Relaxed crystal structures

LaMgNi4 (F-43m), relaxed in PBE:
{"group": "F-43m", "cell": {"a": 7.145}, "sites": [["La", "4a", 0, 0, 0], ["Ni", "16e", 0.6233, 0.6233, 0.6233], ["Mg", "4c", 0.25, 0.25, 0.25]]}

BaLaRh4 (F-43m), relaxed in PBE:
{"group": "F-43m", "cell": {"a": 7.79}, "sites": [["La", "4a", 0, 0, 0], ["Rh", "16e", 0.6254, 0.6254, 0.6254], ["Ba", "4c", 0.25, 0.25, 0.25]]}

BaCaRh4 (F-43m), relaxed in PBE:
{"group": "F-43m", "cell": {"a": 7.749}, "sites": [["Ca", "4a", 0, 0, 0], ["Rh", "16e", 0.6255, 0.6255, 0.6255], ["Ba", "4c", 0.25, 0.25, 0.25]]}

BaSrPt4 (F-43m), relaxed in PBE:
{"group": "F-43m", "cell": {"a": 7.962}, "sites": [["Sr", "4a", 0, 0, 0], ["Pt", "16e", 0.6253, 0.6253, 0.6253], ["Ba", "4c", 0.25, 0.25, 0.25]]}

KBaPt4 (F-43m), relaxed in PBE:
{"group": "F-43m", "cell": {"a": 7.937}, "sites": [["K", "4a", 0, 0, 0], ["Pt", "16e", 0.6252, 0.6252, 0.6252], ["Ba", "4c", 0.25, 0.25, 0.25]]}

CsBaPt4 (F-43m), relaxed in PBE:
{"group": "F-43m", "cell": {"a": 8.07}, "sites": [["Cs", "4a", 0, 0, 0], ["Pt", "16e", 0.6248, 0.6248, 0.6248], ["Ba", "4c", 0.25, 0.25, 0.25]]}

RbBaPt4 (F-43m), relaxed in PBE:
{"group": "F-43m", "cell": {"a": 7.998}, "sites": [["Rb", "4a", 0, 0, 0], ["Pt", "16e", 0.625, 0.625, 0.625], ["Ba", "4c", 0.25, 0.25, 0.25]]}

BaSrIr4 (F-43m), relaxed in PBE:
{"group": "F-43m", "cell": {"a": 7.83}, "sites": [["Sr", "4a", 0, 0, 0], ["Ir", "16e", 0.6252, 0.6252, 0.6252], ["Ba", "4c", 0.25, 0.25, 0.25]]}

BaLaIr4 (F-43m), relaxed in PBE:
{"group": "F-43m", "cell": {"a": 7.814}, "sites": [["La", "4a", 0, 0, 0], ["Ir", "16e", 0.6252, 0.6252, 0.6252], ["Ba", "4c", 0.25, 0.25, 0.25]]}

LaPt4In (F-43m), relaxed in PBE:
{"group": "F-43m", "cell": {"a": 7.75}, "sites": [["La", "4a", 0, 0, 0], ["Pt", "16e", 0.6243, 0.6243, 0.6243], ["In", "4c", 0.25, 0.25, 0.25]]}
